Relaxed structures from a DFT study of interstitial H in amorphous InGaZnO4 of low density (4.75 g/cm³)

They can include metastable forms and reference structures, such as a clean host or a free molecule. Learned potentials proposed many of the starting structures, and made any amorphous part.

A periodic cell (24 Ga, 1 H, 24 In, 96 O and 24 Zn atoms, charge +1), relaxed in HSE06:
169
Lattice="13.7357 0 0 0 13.7357 0 0 0 13.7357" pbc="T T T"
Ga 9.746 1.93 0.048
O 13.08 3.209 0.076
O 7.93 1.326 0.172
Ga 9.301 5.106 0.154
O 9.327 9.666 0.238
Ga 13.143 11.695 0.201
O 8.947 12.511 0.245
O 6.568 7.694 0.38
Ga 6.247 5.91 0.516
Zn 2.898 9.32 0.614
O 10.185 3.577 0.782
Zn 8.406 8.106 0.878
O 11.944 12.882 0.915
In 1.367 3.284 1.024
O 6.185 11.323 0.998
O 1.012 11.591 1.042
In 4.25 1.857 1.119
O 1.909 5.444 1.148
Zn 5.907 9.27 1.347
O 9.162 6.43 1.409
O 1.087 8.896 1.387
O 4.024 13.491 1.434
Ga 12.002 3.854 1.47
In 8.377 11.036 1.541
O 0.617 0.922 1.558
Zn 2.044 13.227 1.562
O 11.757 5.663 1.746
In 0.127 6.327 1.709
O 9.895 1.068 1.956
Zn 7.89 0.904 2.142
O 4.155 9.101 2.059
O 6.271 5.447 2.331
Ga 10.788 13.279 2.326
O 2.789 2.709 2.394
O 0.079 4.158 2.421
O 7.679 9.319 2.475
Zn 5.458 12.259 2.639
O 8.126 2.765 2.801
Ga 10.321 6.122 2.81
O 5.338 2.649 2.856
In 0.867 10.472 2.873
O 9.789 11.827 2.882
O 11.646 2.868 3.017
Ga 6.725 3.835 3.081
O 6.639 13.666 3.123
Zn 0.114 0.183 3.381
Ga 9.847 2.791 3.421
Zn 3.714 3.95 3.359
O 13.661 7.075 3.547
O 12.663 10.178 3.521
O 1.505 12.545 3.491
O 12.007 13.193 3.72
O 10.441 7.647 3.792
Ga 3.938 9.501 3.83
O 9.713 4.735 3.917
Zn 12.275 8.358 3.867
Zn 8.628 8.653 4.016
O 4.518 11.273 3.982
In 5.817 6.571 4.058
Zn 5.582 1.079 4.209
In 13.305 3.326 4.191
O 4.134 5.361 4.398
O 2.175 9.867 4.396
In 11.088 11.168 4.379
O 7.743 7.01 4.601
O 4.608 8.087 4.778
O 9.992 1.689 4.908
O 6.813 4.518 4.864
O 3.853 0.468 4.973
O 13.592 1.431 4.964
In 2.987 12.312 4.963
Zn 11.628 0.654 5.17
Ga 8.529 5.388 5.214
Ga 0.016 6.579 5.324
O 9.722 9.728 5.336
O 13.527 4.749 5.586
Zn 3.389 6.662 5.587
O 12.457 7.79 5.846
O 1.596 7.257 5.907
O 5.728 1.92 6.016
In 10.48 7.915 6.196
Zn 1.792 9.642 6.328
O 11.146 11.918 6.252
Ga 6.625 3.444 6.418
Ga 3.873 1.462 6.506
O 8.47 3.732 6.644
O 9.456 6.207 6.595
O 2.492 11.452 6.741
Zn 0.384 0.925 6.818
In 9.785 2.159 6.877
O 11.47 0.828 7.135
Zn 10.01 10.669 7.224
O 2.371 0.58 7.356
Zn 13.199 4.125 7.409
O 3.619 6.282 7.511
O 3.49 2.885 7.554
O 11.227 3.627 7.614
O 13.615 12.925 7.62
Ga 11.8 12.821 7.763
O 6.115 4.201 7.981
In 1.748 6.983 8.013
O 10.07 8.931 8.016
O 1.35 9.011 8.036
O 0.061 2.385 8.176
In 9.735 4.982 8.203
O 0.012 5.784 8.205
In 1.762 12.465 8.408
In 4.117 4.634 8.554
O 10.472 11.88 8.734
O 9.586 1.721 8.913
In 2.085 2.156 8.984
In 11.789 2.021 9.053
O 10.918 6.221 9.439
O 2.264 4.228 9.537
Ga 6.777 3.874 9.691
Ga 12.762 6.212 9.662
O 8.507 4.474 9.781
In 10.81 8.322 9.758
O 11.879 0.027 9.899
O 12.856 8.068 9.927
O 1.602 0.312 9.997
O 1.584 11.171 10.024
O 1.92 7.193 10.142
In 0.932 9.136 10.059
O 6.836 2.071 10.302
O 5.218 4.508 10.435
Ga 10.401 12.675 10.353
Ga 8.651 1.655 10.452
O 11.606 3.28 10.627
Ga 1.581 5.481 10.704
Zn 13.58 0.027 10.758
O 3.575 1.96 10.803
O 8.898 13.603 11.002
Zn 9.994 4.215 11.126
O 13.514 5.3 11.095
Zn 5.317 1.179 11.249
Zn 13.056 3.5 11.823
O 10.707 8.435 11.777
O 10.701 11.534 11.794
Ga 2.244 1.169 11.899
O 0.396 1.693 11.886
O 8.99 2.671 12.001
In 4.111 3.724 12.036
O 0.87 9.625 12.12
In 1.81 11.546 12.055
O 5.793 13.206 12.053
O 2.466 4.974 12.193
H 3.019 7.907 12.195
O 10.296 5.561 12.452
O 13.647 12.724 12.476
O 2.785 13.31 12.62
Zn 11.607 6.858 12.653
In 7.67 13.334 12.705
Ga 10.66 9.944 12.786
O 11.119 1.034 12.967
Zn 7.204 2.955 12.997
O 5.386 2.323 13.053
O 3.068 7.755 13.143
O 3.432 10.68 13.089
Zn 10.635 12.919 13.144
O 2.702 2.383 13.387
O 7.529 4.767 13.525
In 4.568 12.297 13.472
In 13.1 0.971 13.63
O 4.675 5.187 13.643
Ga 3.034 6.002 13.604
O 13.178 7.192 13.612
Ga 0.065 8.89 13.574
O 12.312 10.076 13.719

A periodic cell (24 Ga, 24 In, 96 O and 24 Zn atoms), relaxed in r2SCAN:
168
Lattice="13.7357 0 0 0 13.7357 0 0 0 13.7357" pbc="T T T"
Ga 9.744 1.924 0.02
O 13.054 3.166 0.061
Ga 9.314 5.12 0.142
O 9.169 9.677 0.117
O 12.15 10.016 0.106
Ga 13.089 11.527 0.131
O 7.914 1.348 0.16
O 8.975 12.559 0.277
O 6.574 7.712 0.368
Ga 6.221 5.933 0.47
Zn 3.091 9.181 0.666
O 10.159 3.567 0.79
Zn 8.425 8.091 0.852
O 1.001 11.572 0.938
O 11.984 12.87 0.894
In 1.352 3.228 1.007
O 6.192 11.31 1.008
In 4.248 1.829 1.129
O 1.981 5.353 1.231
O 9.15 6.423 1.424
Zn 5.983 9.277 1.382
O 0.637 0.925 1.536
Ga 11.991 3.829 1.458
O 1.186 8.845 1.481
In 8.389 11.037 1.526
Zn 2.029 13.197 1.465
O 4.028 13.46 1.454
O 11.754 5.646 1.728
In 0.164 6.256 1.75
O 9.887 1.065 1.952
Zn 7.881 0.889 2.116
O 4.275 8.943 2.134
O 6.242 5.43 2.279
Ga 10.803 13.267 2.285
O 2.763 2.658 2.418
O 0.061 4.112 2.415
O 7.717 9.313 2.489
Zn 5.444 12.265 2.635
O 5.316 2.65 2.844
O 8.099 2.741 2.815
Ga 10.334 6.103 2.811
In 0.878 10.458 2.8
O 9.803 11.821 2.872
O 11.642 2.826 3.004
Ga 6.703 3.832 3.063
O 6.626 13.672 3.109
Zn 0.123 0.165 3.337
Zn 3.635 4 3.285
Ga 9.84 2.741 3.39
O 1.505 12.521 3.419
O 13.627 7.001 3.581
O 12.71 10.159 3.572
O 12.023 13.18 3.691
O 10.467 7.626 3.806
O 9.716 4.705 3.907
Zn 12.308 8.347 3.871
Ga 3.952 9.475 3.863
In 5.799 6.601 3.991
Zn 8.67 8.638 4.005
O 4.527 11.253 3.96
Zn 5.549 1.091 4.176
In 13.302 3.273 4.193
O 4.097 5.393 4.323
O 2.188 9.878 4.391
In 11.113 11.161 4.365
O 7.748 7.002 4.536
O 6.781 4.531 4.846
O 3.836 0.445 4.948
O 9.995 1.636 4.884
O 4.623 8.088 4.855
In 2.955 12.277 4.928
O 13.605 1.371 4.964
Zn 11.633 0.593 5.172
Ga 8.511 5.378 5.178
O 9.737 9.724 5.335
Ga 0.004 6.538 5.36
O 13.56 4.698 5.593
Zn 3.383 6.65 5.573
O 1.592 7.269 5.885
O 12.474 7.781 5.875
O 5.702 1.922 5.986
In 10.487 7.893 6.199
O 11.166 11.935 6.242
Zn 1.771 9.609 6.301
Ga 6.604 3.443 6.399
Ga 3.847 1.448 6.482
O 8.455 3.713 6.619
O 9.415 6.198 6.579
O 2.485 11.422 6.729
Zn 0.391 0.882 6.815
In 9.781 2.135 6.85
O 11.481 0.817 7.129
Zn 10.045 10.654 7.203
O 2.368 0.551 7.359
Zn 13.202 4.08 7.408
O 3.468 2.877 7.534
O 3.6 6.263 7.484
O 11.226 3.611 7.589
O 13.623 12.898 7.647
Ga 11.802 12.814 7.789
O 6.106 4.194 7.975
In 1.717 6.972 7.993
O 10.067 8.922 8.016
O 1.329 9.02 8.022
O 13.693 5.777 8.142
O 0.06 2.351 8.173
In 9.711 4.955 8.182
In 1.783 12.419 8.424
In 4.095 4.623 8.552
O 10.434 11.873 8.713
O 9.576 1.72 8.901
In 2.084 2.133 8.995
In 11.784 2.005 9.051
O 10.884 6.192 9.435
O 2.241 4.216 9.546
Ga 12.738 6.194 9.63
Ga 6.758 3.872 9.697
O 8.492 4.472 9.789
In 10.793 8.312 9.78
O 12.847 8.045 9.906
O 11.871 13.725 9.872
O 1.61 0.277 10.016
O 1.857 7.152 10.095
In 0.942 9.122 10.069
O 1.659 11.143 10.063
O 6.83 2.075 10.318
Ga 10.37 12.655 10.346
O 5.191 4.502 10.434
Ga 8.657 1.678 10.454
O 11.581 3.256 10.633
Ga 1.549 5.467 10.725
Zn 13.573 13.716 10.743
O 3.571 1.95 10.806
O 8.878 13.615 10.983
Zn 10.008 4.264 11.117
O 13.469 5.27 11.066
Zn 5.318 1.214 11.287
Zn 13.037 3.476 11.828
O 10.689 8.376 11.803
O 10.642 11.497 11.762
Ga 2.235 1.132 11.89
O 0.385 1.666 11.87
O 8.997 2.703 11.997
In 4.064 3.753 12.057
O 0.656 9.693 12.099
In 1.783 11.495 12.138
O 5.781 13.228 12.068
O 2.348 4.916 12.248
O 13.589 12.68 12.446
O 10.369 5.564 12.474
Zn 11.703 6.883 12.671
O 2.756 13.285 12.679
In 7.68 13.333 12.706
Ga 10.653 9.903 12.812
O 11.092 1.001 12.93
Zn 7.208 2.983 12.979
O 5.385 2.374 13.062
Zn 10.668 12.864 13.122
O 2.495 7.774 13.173
O 3.442 10.625 13.163
O 2.711 2.337 13.382
Ga 0.711 8.478 13.444
O 7.529 4.805 13.481
O 4.622 5.341 13.533
In 4.575 12.268 13.481
In 13.086 0.89 13.614
Ga 2.921 6.082 13.585
O 13.318 7.058 13.597

A periodic cell (24 Ga, 1 H, 24 In, 96 O and 24 Zn atoms, charge -1), relaxed in r2SCAN:
169
Lattice="13.7357 0 0 0 13.7357 0 0 0 13.7357" pbc="T T T"
O 4.68 4.982 0.043
Ga 9.742 1.892 0.102
O 13.095 3.217 0.081
Ga 9.367 5.101 0.176
O 9.202 9.627 0.18
Ga 13.124 11.664 0.176
O 7.925 1.284 0.257
O 6.601 7.48 0.32
Zn 2.664 9.372 0.419
O 9.139 12.518 0.361
Ga 6.299 5.692 0.514
O 10.206 3.55 0.829
Zn 5.141 8.472 0.829
O 6.423 11.905 0.806
O 11.984 12.897 0.904
In 1.387 3.384 0.975
Zn 8.311 8.108 1.013
O 1.031 11.533 0.973
In 4.246 1.881 1.102
O 1.884 5.496 1.085
O 0.956 8.808 1.331
O 9.146 6.413 1.434
Ga 12.033 3.858 1.497
Zn 2.043 13.213 1.492
O 4.018 13.517 1.464
O 0.642 0.908 1.569
In 0.105 6.409 1.641
In 8.346 11.001 1.561
O 11.756 5.663 1.765
O 4.082 9.565 1.9
O 9.918 1.067 2.004
Zn 7.902 0.87 2.213
O 6.375 5.399 2.349
Ga 10.756 13.214 2.279
O 2.784 2.754 2.366
O 0.101 4.188 2.425
O 7.735 9.287 2.537
Zn 5.483 12.338 2.567
Ga 10.319 6.106 2.833
In 0.904 10.426 2.828
O 5.333 2.645 2.872
O 8.144 2.719 2.877
O 9.792 11.783 2.921
O 11.7 2.832 3.031
Ga 6.749 3.791 3.138
O 6.675 13.672 3.244
Zn 3.735 3.996 3.3
Zn 0.097 0.149 3.353
Ga 9.894 2.747 3.429
O 1.497 12.521 3.43
O 13.689 7.077 3.533
O 12.701 10.165 3.505
Ga 4.035 9.62 3.722
O 11.996 13.185 3.703
O 10.488 7.622 3.821
O 9.74 4.695 3.933
Zn 12.299 8.355 3.879
In 5.918 6.587 4.041
Zn 8.708 8.665 4.037
O 4.61 11.378 3.989
Zn 5.545 1.08 4.224
In 13.386 3.288 4.185
O 4.163 5.428 4.296
O 2.255 9.903 4.356
In 11.133 11.166 4.402
O 7.83 6.989 4.643
O 4.64 8.129 4.604
O 3.787 0.513 4.946
O 10.028 1.68 4.944
O 6.797 4.528 4.893
In 2.972 12.315 4.919
O 13.629 1.383 4.979
Zn 11.643 0.622 5.183
Ga 8.576 5.329 5.266
Ga 0.045 6.562 5.301
O 9.775 9.737 5.337
Zn 3.409 6.72 5.472
O 13.597 4.728 5.592
O 1.629 7.313 5.841
O 12.514 7.783 5.857
O 5.705 1.912 6.031
In 10.523 7.913 6.24
Zn 1.803 9.608 6.284
O 11.289 11.867 6.3
Ga 6.629 3.426 6.429
Ga 3.841 1.476 6.499
O 8.469 3.724 6.632
O 9.537 6.162 6.608
O 2.459 11.439 6.702
Zn 0.367 0.908 6.847
In 9.802 2.183 6.92
O 11.499 0.846 7.147
Zn 10.056 10.66 7.246
O 2.386 0.563 7.4
Zn 13.216 4.112 7.416
O 3.651 6.252 7.387
O 3.453 2.92 7.514
O 11.252 3.642 7.665
O 13.605 12.955 7.712
Ga 11.768 12.836 7.836
O 6.133 4.197 7.992
In 1.78 6.967 7.953
O 10.098 8.924 8.007
O 1.352 9.004 8.012
O 0.075 2.378 8.205
O 0.045 5.774 8.183
In 9.851 5.097 8.32
In 1.762 12.422 8.413
In 4.138 4.652 8.543
O 10.174 12.094 8.608
O 9.583 1.699 8.971
In 2.104 2.143 9.003
In 11.788 2.003 9.092
O 11.025 6.396 9.425
H 12.156 10.395 9.492
O 2.337 4.205 9.584
Ga 6.815 3.871 9.701
Ga 12.809 6.148 9.691
In 11.316 8.81 9.674
O 8.537 4.495 9.808
O 11.828 13.688 9.886
O 1.593 0.268 10.049
O 2.103 7.155 10.041
O 1.736 11.114 10.025
In 1.101 9.075 10.101
O 13.109 7.886 10.246
O 6.842 2.064 10.283
Ga 10.272 12.626 10.327
O 5.253 4.509 10.446
Ga 8.625 1.548 10.508
O 11.602 3.288 10.648
Zn 13.534 0.002 10.738
Ga 1.668 5.514 10.712
O 3.584 1.925 10.784
O 13.622 5.186 11.064
O 8.838 13.541 11.137
Zn 5.345 1.159 11.225
Zn 9.956 4.133 11.177
O 10.691 8.498 11.652
Zn 13.07 3.483 11.833
O 10.651 11.517 11.764
Ga 2.219 1.173 11.885
O 0.362 1.677 11.871
O 8.984 2.601 12.034
In 4.11 3.714 12.029
In 1.8 11.585 12.043
O 5.795 13.201 11.986
O 2.583 5.109 12.206
O 0.959 9.601 12.188
O 10.345 5.499 12.449
Zn 11.553 6.926 12.385
O 13.621 12.691 12.441
O 2.705 13.362 12.743
Ga 10.551 9.924 12.751
O 11.137 1.065 12.971
O 5.39 2.266 13.033
Zn 7.212 2.851 12.994
O 3.461 10.716 12.996
Zn 10.678 12.945 13.045
In 7.578 13.169 12.975
O 2.69 2.429 13.336
In 4.556 12.348 13.447
O 7.612 4.648 13.511
O 13.078 7.151 13.506
Ga 13.664 8.854 13.49
O 3.609 7.79 13.555
In 13.109 0.974 13.66
Ga 3.157 6.086 13.659
O 12.234 10.076 13.683

A periodic cell (24 Ga, 1 H, 24 In, 96 O and 24 Zn atoms, charge -1), relaxed in HSE06:
169
Lattice="13.7357 0 0 0 13.7357 0 0 0 13.7357" pbc="T T T"
O 4.664 4.999 0.038
Ga 9.746 1.878 0.116
O 13.105 3.216 0.088
Ga 9.345 5.081 0.188
O 9.214 9.621 0.155
Ga 13.149 11.669 0.182
O 7.933 1.265 0.258
O 6.599 7.466 0.311
O 9.132 12.5 0.341
Zn 2.658 9.378 0.435
Ga 6.285 5.686 0.523
O 10.212 3.543 0.818
Zn 5.123 8.467 0.767
O 6.424 11.899 0.795
O 11.991 12.887 0.9
In 1.393 3.411 0.965
O 1.839 5.515 1.031
Zn 8.309 8.103 0.994
O 1.027 11.528 1.021
In 4.23 1.88 1.091
O 0.94 8.823 1.33
O 9.149 6.406 1.431
O 4.01 13.524 1.438
Ga 12.032 3.852 1.497
In 8.369 10.987 1.539
Zn 2.042 13.197 1.543
O 0.629 0.878 1.581
In 0.083 6.418 1.634
O 11.755 5.652 1.774
O 4.081 9.521 1.903
O 9.923 1.049 2.004
Zn 7.917 0.871 2.226
O 2.794 2.778 2.337
Ga 10.769 13.205 2.276
O 0.104 4.173 2.425
O 6.352 5.395 2.359
O 7.766 9.292 2.521
Zn 5.503 12.333 2.558
Ga 10.314 6.106 2.833
O 5.339 2.637 2.869
O 8.154 2.73 2.868
In 0.891 10.416 2.855
O 9.809 11.767 2.903
O 11.683 2.852 3.039
Ga 6.751 3.788 3.139
O 6.68 13.669 3.25
Zn 3.765 3.979 3.309
Zn 0.093 0.135 3.377
Ga 9.887 2.774 3.458
O 13.674 7.065 3.524
O 1.503 12.512 3.468
O 12.703 10.16 3.551
Ga 4.034 9.603 3.716
O 11.986 13.18 3.711
O 10.474 7.62 3.816
O 9.729 4.711 3.945
Zn 12.287 8.343 3.895
Zn 8.694 8.655 4.044
O 4.604 11.366 3.971
In 5.909 6.57 4.059
Zn 5.559 1.074 4.241
In 13.375 3.283 4.175
O 4.173 5.41 4.319
O 2.258 9.891 4.359
In 11.121 11.162 4.404
O 4.644 8.118 4.602
O 7.807 6.983 4.665
O 6.803 4.511 4.894
In 3 12.317 4.92
O 3.801 0.507 4.966
O 13.613 1.394 4.978
O 10.019 1.704 4.965
Zn 11.621 0.626 5.181
Ga 8.57 5.334 5.285
Ga 0.034 6.54 5.29
O 9.775 9.727 5.344
Zn 3.415 6.706 5.49
O 13.559 4.711 5.58
O 1.619 7.248 5.843
O 12.491 7.743 5.855
O 5.715 1.903 6.052
In 10.517 7.916 6.255
Zn 1.843 9.651 6.299
O 11.256 11.885 6.287
Ga 6.633 3.421 6.435
Ga 3.85 1.471 6.514
O 8.466 3.723 6.629
O 9.526 6.173 6.627
O 2.486 11.479 6.709
Zn 0.348 0.918 6.856
In 9.805 2.201 6.938
O 11.498 0.858 7.152
Zn 10.028 10.674 7.247
O 2.382 0.579 7.403
Zn 13.205 4.116 7.417
O 3.659 6.254 7.412
O 3.465 2.915 7.522
O 11.237 3.652 7.689
O 13.599 12.942 7.694
Ga 11.76 12.842 7.821
In 1.784 6.962 7.945
O 6.131 4.19 7.993
O 10.119 8.935 8.011
O 1.417 8.999 8.004
O 0.065 2.382 8.212
O 0.063 5.764 8.191
In 9.861 5.123 8.338
In 1.756 12.448 8.41
In 4.143 4.648 8.544
O 10.172 12.111 8.604
O 9.581 1.696 8.971
In 2.099 2.152 8.992
In 11.78 2.005 9.099
O 11.041 6.396 9.438
H 12.129 10.444 9.502
O 2.341 4.201 9.567
Ga 6.82 3.874 9.696
Ga 12.826 6.176 9.683
In 11.332 8.845 9.672
O 8.541 4.495 9.798
O 11.831 13.701 9.888
O 1.578 0.291 10.027
O 2.101 7.151 10.03
O 1.752 11.12 10.006
In 1.14 9.079 10.086
O 13.135 7.93 10.155
O 6.844 2.068 10.278
Ga 10.277 12.636 10.32
O 5.256 4.502 10.442
Ga 8.62 1.543 10.506
O 11.602 3.271 10.66
Ga 1.673 5.507 10.691
Zn 13.533 0.002 10.758
O 3.579 1.936 10.785
O 13.628 5.201 11.054
O 8.839 13.539 11.131
Zn 5.34 1.156 11.212
Zn 9.954 4.121 11.184
O 10.721 8.518 11.641
Zn 13.076 3.49 11.831
O 10.657 11.531 11.756
Ga 2.221 1.177 11.879
O 0.365 1.668 11.889
O 8.979 2.587 12.034
In 4.118 3.714 12.026
In 1.824 11.579 12.019
O 5.809 13.205 11.987
O 2.599 5.104 12.177
O 0.963 9.604 12.173
Zn 11.497 6.931 12.424
O 10.299 5.503 12.457
O 13.661 12.681 12.45
Ga 10.565 9.94 12.737
O 2.744 13.353 12.67
O 11.152 1.063 12.997
O 5.378 2.272 13.038
Zn 7.213 2.831 13.005
O 3.46 10.731 13.012
In 7.582 13.163 12.968
Zn 10.685 12.945 13.054
O 2.68 2.43 13.336
In 4.56 12.359 13.431
O 7.593 4.625 13.545
O 13.043 7.177 13.518
O 3.58 7.795 13.522
Ga 13.665 8.865 13.479
Ga 3.141 6.091 13.629
In 13.12 0.98 13.672
O 12.246 10.094 13.669

A periodic cell (24 Ga, 1 H, 24 In, 96 O and 24 Zn atoms, charge +1), relaxed in r2SCAN:
169
Lattice="13.7357 0 0 0 13.7357 0 0 0 13.7357" pbc="T T T"
Ga 9.77 1.951 0.035
O 13.136 3.242 0.035
O 12.29 10.059 0.038
O 7.95 1.343 0.187
Ga 9.313 5.107 0.161
Ga 13.138 11.679 0.246
O 9.3 9.662 0.261
O 8.966 12.528 0.287
O 6.564 7.684 0.426
Ga 6.235 5.889 0.493
In 1.483 3.571 0.817
O 10.219 3.587 0.801
Zn 2.818 8.918 0.84
Zn 8.407 8.096 0.91
O 6.149 11.303 1.002
O 1.062 11.487 0.998
O 11.943 12.864 0.959
In 4.23 1.832 1.122
O 2.027 5.639 1.139
Ga 12.072 3.904 1.445
O 9.152 6.419 1.429
Zn 5.895 9.236 1.387
O 0.958 8.775 1.458
O 4.017 13.441 1.46
O 0.625 0.799 1.601
In 8.363 11.044 1.571
Zn 2.046 13.163 1.564
O 11.782 5.714 1.702
In 0.182 6.434 1.702
O 9.914 1.085 1.978
Zn 7.896 0.896 2.144
O 4.152 9.217 2.133
O 2.757 2.814 2.286
O 0.15 4.233 2.333
O 6.231 5.403 2.306
Ga 10.786 13.281 2.365
O 7.654 9.322 2.505
Zn 5.437 12.233 2.672
O 8.137 2.749 2.808
Ga 10.356 6.12 2.802
O 5.314 2.62 2.858
In 0.871 10.44 2.901
O 9.768 11.84 2.924
O 11.736 2.863 2.967
Ga 6.717 3.8 3.063
O 6.629 13.652 3.103
Ga 9.909 2.768 3.348
Zn 3.693 4.008 3.29
Zn 0.111 0.124 3.385
O 12.655 10.163 3.517
O 1.505 12.484 3.491
O 13.638 7.043 3.588
O 10.454 7.642 3.8
O 12.01 13.166 3.763
O 9.759 4.706 3.887
Zn 12.289 8.351 3.906
Ga 3.969 9.521 3.929
In 5.833 6.549 4.048
Zn 8.641 8.64 4.016
In 13.457 3.296 4.089
O 4.553 11.29 4.075
Zn 5.557 1.064 4.186
O 4.132 5.354 4.396
O 2.179 9.827 4.427
In 11.08 11.149 4.405
O 7.776 6.977 4.556
O 6.81 4.502 4.846
O 4.631 8.069 4.816
O 3.803 0.49 4.934
O 10.051 1.681 4.858
O 13.657 1.407 4.958
In 2.965 12.312 5.006
Zn 11.702 0.7 5.167
Ga 8.549 5.34 5.174
Ga 0.01 6.531 5.351
O 9.704 9.707 5.351
O 13.599 4.684 5.554
Zn 3.385 6.648 5.581
O 1.596 7.259 5.897
O 12.466 7.759 5.885
O 5.712 1.898 5.997
In 10.471 7.877 6.194
Zn 1.768 9.569 6.341
O 11.239 11.793 6.312
Ga 6.616 3.424 6.401
Ga 3.861 1.461 6.49
O 8.466 3.691 6.621
O 9.449 6.158 6.574
Zn 0.426 0.882 6.812
In 9.779 2.109 6.837
O 2.482 11.383 6.756
O 11.467 0.773 7.119
Zn 10.053 10.602 7.264
O 2.404 0.523 7.38
Zn 13.204 4.049 7.354
O 3.444 2.882 7.531
O 3.607 6.245 7.492
O 11.239 3.579 7.573
O 13.639 12.917 7.656
Ga 11.82 12.778 7.787
O 6.106 4.166 7.976
In 1.718 6.92 8.002
O 10.046 8.865 8.036
O 13.703 5.723 8.147
O 1.324 8.963 8.053
O 0.077 2.334 8.172
In 9.732 4.927 8.183
In 1.779 12.4 8.433
In 4.103 4.609 8.562
O 10.47 11.839 8.759
O 9.583 1.693 8.892
In 11.788 1.985 9.025
In 2.095 2.107 9.008
O 10.9 6.155 9.458
O 2.281 4.168 9.616
Ga 12.754 6.143 9.638
Ga 6.767 3.841 9.691
O 8.501 4.435 9.777
In 10.817 8.275 9.782
O 11.877 13.727 9.895
O 12.865 7.991 9.955
O 1.671 11.083 10.033
O 1.607 0.237 10.055
O 1.891 7.093 10.109
In 0.976 9.042 10.101
O 6.851 2.045 10.317
O 5.205 4.471 10.438
Ga 10.399 12.644 10.374
Ga 8.679 1.661 10.452
O 11.575 3.229 10.616
Zn 13.547 0.037 10.78
O 3.593 1.892 10.791
Ga 1.564 5.427 10.768
O 8.921 13.609 11.018
Zn 9.999 4.228 11.106
O 13.484 5.233 11.083
Zn 5.343 1.168 11.26
Zn 13.033 3.444 11.794
O 10.711 8.415 11.809
O 10.697 11.525 11.833
Ga 2.257 1.089 11.884
O 0.404 1.658 11.884
O 9.009 2.676 12.009
In 4.08 3.703 12.041
In 1.726 11.54 12.049
O 5.812 13.179 12.043
O 0.799 9.654 12.122
O 2.374 4.917 12.315
O 10.293 5.556 12.441
O 13.624 12.711 12.502
Zn 11.639 6.812 12.628
H 3.784 9.746 12.615
O 2.8 13.218 12.663
In 7.694 13.348 12.72
Ga 10.649 9.927 12.817
O 11.156 1.038 12.989
Zn 7.202 2.953 12.993
O 3.481 10.582 13.023
O 5.394 2.293 13.055
O 3.226 7.908 13.077
Zn 10.661 12.924 13.168
O 2.708 2.317 13.345
O 7.542 4.76 13.516
Ga 3.11 6.202 13.487
O 13.227 7.153 13.526
In 4.61 12.289 13.489
O 4.678 5.19 13.566
Ga 0.031 8.876 13.559
In 13.14 0.996 13.688
